Relaxed surfaces of HgCa3O6 (C2)

Miller indices refer to the conventional cell with roughly a = 6.6 Å, b = 3.6 Å, c = 12.4 Å, beta = 92.8°. A slab's termination, or an adsorbate's site, needn't be the most stable one. Unless it was free, the lattice is the bulk crystal's, which may come from another functional.

A (10-1) slab (12 Ca, 4 Hg and 24 O atoms), relaxed in r2SCAN:
40
Lattice="3.6225 0 0 0 13.6855 0 0 0 25.4565" pbc="T T F"
O 0.028 2.974 7.614
O 0.743 13.139 7.712
O 0.817 6.412 8.114
Ca 1.817 1.538 8.263
Ca 2.636 5.01 8.364
Hg 0.758 8.334 8.44
Ca 2.546 11.741 8.488
O 0.748 3.502 8.817
O 0.042 0.077 8.882
O 0.707 10.275 8.864
O 1.838 1.456 10.642
O 2.578 4.986 10.732
O 2.619 11.641 10.792
Ca 0.793 3.552 11.192
Ca 0.022 0.06 11.251
Hg 2.555 6.875 11.279
Ca 0.786 10.201 11.335
O 2.607 2.115 11.729
O 2.56 8.765 11.843
O 1.824 12.314 11.844
O 0.013 0.009 13.613
O 0.749 3.559 13.614
O 0.796 10.209 13.727
Ca 2.598 2.122 14.122
Hg 0.743 5.448 14.178
Ca 1.834 12.263 14.205
Ca 2.604 8.772 14.264
O 0.808 0.682 14.664
O 0.767 7.338 14.725
O 0.027 10.868 14.814
O 2.518 2.048 16.593
O 2.56 8.822 16.639
O 1.853 12.246 16.575
Ca 0.735 0.582 16.969
Hg 2.569 3.989 17.016
Ca 0.825 7.313 17.092
Ca 0.006 10.786 17.193
O 2.628 5.912 17.342
O 2.554 12.87 17.744
O 1.839 9.349 17.843

A (112) slab (12 Ca, 4 Hg and 24 O atoms), relaxed in r2SCAN with the first 17 atoms held:
40
Lattice="3.7361 0 0 -0.9499 14.1481 0 0 0 25.3305" pbc="T T F"
Ca 3.515 3.021 10.698
Ca 2.598 6.592 10.748
O 1.624 1.622 11.116
O 0.736 5.174 11.169
Hg 0.81 9.783 11.273
O 1.771 0.19 11.477
Ca 2.701 12.927 11.889
O 0.857 11.492 12.249
O -0.096 2.902 13.082
O 2.727 6.553 13.108
Ca 1.759 1.512 13.484
Ca 0.842 5.082 13.533
O 3.604 0.112 13.902
O 2.716 3.665 13.955
Hg 2.79 8.274 14.059
O 2.801 12.829 14.263
Ca 0.944 11.417 14.674
O -0.364 5.951 7.395
O 2.471 9.47 7.83
Ca 1.522 4.567 7.988
Ca 0.59 8.109 8.04
O 3.369 3.179 8.314
O 2.518 6.613 8.426
Hg 2.554 11.272 8.58
O 3.552 1.748 8.671
Ca 1.699 0.379 9.158
O 2.636 13.081 9.396
O 1.663 4.399 10.312
O 0.735 8.033 10.37
O 2.816 10.023 14.948
O 1.893 1.365 15.84
O 0.996 4.902 15.962
Ca 2.858 3.426 16.254
Ca -0.898 14.072 16.281
Hg 0.977 6.734 16.725
O 0.961 12.74 16.701
O 1.026 2.047 16.855
O 0.95 11.302 17.052
Ca 2.82 9.89 17.237
O 0.952 8.543 17.459
